Relaxed surfaces of Ce2BrClN2 (P4mm)

Miller indices refer to the conventional cell with roughly a = 4.0 Å, c = 7.5 Å. A slab's termination, or an adsorbate's site, needn't be the most stable one. Unless it was free, the lattice is the bulk crystal's, which may come from another functional.

A (001) slab (2 Br, 4 Ce, 2 Cl and 4 N atoms), relaxed in r2SCAN with the first 4 atoms held:
12
Lattice="3.9291 0 0 0 3.9291 0 0 0 28.7214" pbc="T T F"
Ce 1.965 1.965 11.541
Br 0 0 13.221
Cl 1.965 1.965 15.501
Ce 0 0 16.949
Cl 1.965 1.965 7.723
Ce 0 0 9.241
N 1.965 0 10.395
N 0 1.965 10.395
N 1.965 0 18.105
N 0 1.965 18.105
Ce 1.965 1.965 19.25
Br 0 0 20.96

A (113) slab (6 Br, 12 Ce, 6 Cl and 12 N atoms), relaxed in r2SCAN with the first 16 atoms held:
36
Lattice="5.5566 0 0 2.7783 11.3544 0 0 0 29.0001" pbc="T T F"
Ce 2.778 2.739 12.43
N 1.389 0.946 12.538
N 4.167 0.946 12.538
Ce 5.557 10.491 12.627
Cl 5.557 7.468 13.45
Br 5.557 3.88 13.663
Ce 5.557 0.7 14.317
N 4.167 10.261 14.424
N 6.946 10.261 14.424
Ce 2.778 8.451 14.513
Cl 2.778 5.428 15.337
Br 2.778 1.841 15.55
Ce 5.557 10.015 16.203
N 4.167 8.222 16.311
N 6.946 8.222 16.311
Ce 5.557 6.412 16.4
Cl 5.557 2.456 7.722
Ce 2.778 2.785 8.84
N 2.188 5.181 8.812
N 3.368 5.181 8.812
Cl 5.557 11.352 9.535
Ce 5.557 4.642 10.31
N 1.385 2.939 10.553
N 4.171 2.939 10.553
Ce 5.557 1.082 10.787
Cl 2.778 9.502 11.427
Br 2.778 5.803 11.874
Br 2.778 11.083 17.639
Ce 2.778 4.33 17.984
Ce 2.778 7.971 18.032
N 4.163 6.026 18.235
N 6.95 6.026 18.235
Cl 5.557 3.186 18.676
Br 5.557 8.788 19.796
Ce 5.557 5.8 19.869
Br 2.778 4.69 21.05

A (101) slab (5 Br, 10 Ce, 5 Cl and 10 N atoms), relaxed in r2SCAN with the first 13 atoms held:
30
Lattice="3.9291 0 0 0 8.6539 0 0 0 32.3686" pbc="T T F"
Ce 0 5.11 12.983
N 1.965 6.148 13.512
Cl 1.965 2.928 14.076
Br 0 0.005 14.792
N 0 5.256 15.262
Ce 1.965 6.27 15.779
Ce 0 3.326 16.484
N 1.965 4.364 17.013
Cl 1.965 1.144 17.577
Br 0 6.875 18.292
N 0 3.472 18.763
Ce 1.965 4.486 19.28
Ce 0 1.543 19.985
Br 0 3.253 7.73
N 0 0.017 8.274
Ce 1.965 1.037 8.667
Ce 0 6.86 9.535
N 1.965 7.874 9.983
Cl 1.965 4.704 10.568
Br 0 1.736 11.22
N 0 7.051 11.781
Ce 1.965 8.064 12.284
N 1.965 2.582 20.491
Cl 1.965 8.066 21.113
Br 0 5.093 21.822
N 0 1.741 22.273
Ce 1.965 2.735 22.745
Ce 0 8.561 23.576
N 1.965 0.963 23.994
Cl 1.965 6.603 24.508

A (212) slab (8 Br, 16 Ce, 8 Cl and 16 N atoms), relaxed in r2SCAN with the first 18 atoms held:
48
Lattice="8.7858 0 0 1.7572 8.4736 0 0 0 28.0873" pbc="T T F"
N 5.271 1.467 11.787
Ce 3.514 2.89 12.104
Br 8.786 7.011 12.157
Ce 0.879 0.431 12.259
Cl 6.15 4.572 12.303
N 7.907 1.831 12.587
N 1.757 2.195 13.386
Ce 8.786 3.619 13.703
Br 5.271 7.74 13.756
Ce 6.15 1.159 13.858
Cl 2.636 5.301 13.902
N 4.393 2.56 14.186
N 7.029 2.924 14.985
Ce 5.271 4.348 15.302
Br 1.757 8.469 15.355
Ce 2.636 1.888 15.457
Cl 7.907 6.03 15.501
N 0.879 3.288 15.785
N 1.372 0.408 6.746
N 2.293 8.38 7.357
Br 7.163 5.663 8.839
Ce 1.725 1.601 9.052
Cl 4.227 3.11 9.112
Ce 9.537 7.526 9.176
N 6.155 0.309 9.488
N 8.757 0.871 10.093
Br 3.508 6.505 10.193
Ce 6.935 2.211 10.531
Cl 0.951 3.903 10.53
Ce 6.26 8.104 10.751
N 2.669 1.037 10.891
N 3.521 3.645 16.656
Ce 1.817 5.071 16.849
Br 5.389 0.676 17.045
Ce 7.895 2.674 17.036
Cl 4.299 6.893 17.121
N 6.17 4.085 17.362
N 8.783 4.693 18.343
Ce 6.891 5.967 18.303
Ce 4.504 3.364 18.683
Br 1.747 1.459 18.836
N 2.664 4.802 19.132
N 5.32 5.202 19.684
Ce 3.812 6.551 19.987
Ce 0.905 4.063 20.134
Br 7.197 2.227 20.165
Cl 6.197 8.07 20.293
Cl 1.747 6.081 21.903

A (213) slab (8 Br, 16 Ce, 8 Cl and 16 N atoms), relaxed in r2SCAN with the first 18 atoms held:
48
Lattice="8.7858 0 0 -1.7572 9.3403 0 0 0 26.6103" pbc="T T F"
N 1.757 3.479 11.499
Cl 2.636 6.627 11.475
Ce 0 4.936 11.568
Ce 6.15 2.539 12.142
N 4.393 3.975 12.224
Br 3.514 0.657 12.365
N 7.029 4.471 12.95
Cl -0.879 7.619 12.926
Ce 5.271 5.928 13.018
Ce 2.636 3.531 13.592
N 0.879 4.967 13.675
Br 0 1.648 13.815
N 3.514 5.463 14.4
Cl 4.393 8.611 14.376
Ce 1.757 6.919 14.469
Ce 7.907 4.523 15.043
N 6.15 5.958 15.126
Br 5.271 2.64 15.266
Br 3.573 7.105 7.861
N 6.117 0.934 7.979
Ce 5.921 8.915 8.153
N -0.171 1.308 8.667
Cl 0.734 4.649 8.668
Ce 7.097 2.893 8.754
Ce 4.36 0.606 9.303
Br -0.038 8.122 9.303
N 2.766 1.988 9.399
Cl 6.162 5.623 9.855
N 5.289 2.514 10.038
Ce 3.471 3.955 10.135
Ce 0.961 1.531 10.615
N 7.91 2.944 10.793
Br 5.198 8.953 10.997
Cl 2.734 0.329 15.713
N 0.003 6.472 15.839
Ce 6.949 7.926 16.007
Ce 4.436 5.521 16.495
N 2.622 6.922 16.564
Br 1.784 3.651 16.905
N 5.147 7.466 17.23
Cl 7.976 1.14 17.318
Ce 3.555 8.864 17.29
Ce 0.828 6.565 17.885
N -0.698 8.13 17.943
Br 7.111 4.682 18.131
Ce 2.011 0.539 18.403
N 1.799 8.483 18.617
Cl 4.36 2.057 18.718

A (102) slab (5 Br, 10 Ce, 5 Cl and 10 N atoms), relaxed in r2SCAN with the first 8 atoms held:
30
Lattice="3.9291 0 0 0 11.0093 0 0 0 27.9632" pbc="T T F"
N 1.965 6.235 11.918
N 0 4.832 13.294
Ce 0 2.615 13.839
Br 0 8.209 13.93
Ce 1.965 5.63 14.106
Cl 1.965 0.198 14.181
N 1.965 3.43 14.67
N 0 2.028 16.045
N 0 10.305 7.778
Br 0 2.483 8.209
Ce 1.965 0.167 8.486
Cl 1.965 5.909 8.481
Ce 0 8.229 8.453
N 1.965 9.053 9.21
N 0 7.649 10.607
Br 0 0.017 11.136
Ce 0 5.415 11.104
Cl 1.965 3.049 11.391
Ce 1.965 8.465 11.41
Ce 0 10.8 16.563
Br 0 5.375 16.678
Ce 1.965 2.824 16.86
Cl 1.965 8.42 16.949
N 1.965 0.627 17.376
N 0 10.239 18.769
Ce 0 8.099 19.449
Ce 1.965 0.028 19.538
Br 0 2.524 19.603
Cl 1.965 5.993 19.717
N 1.965 8.984 20.194
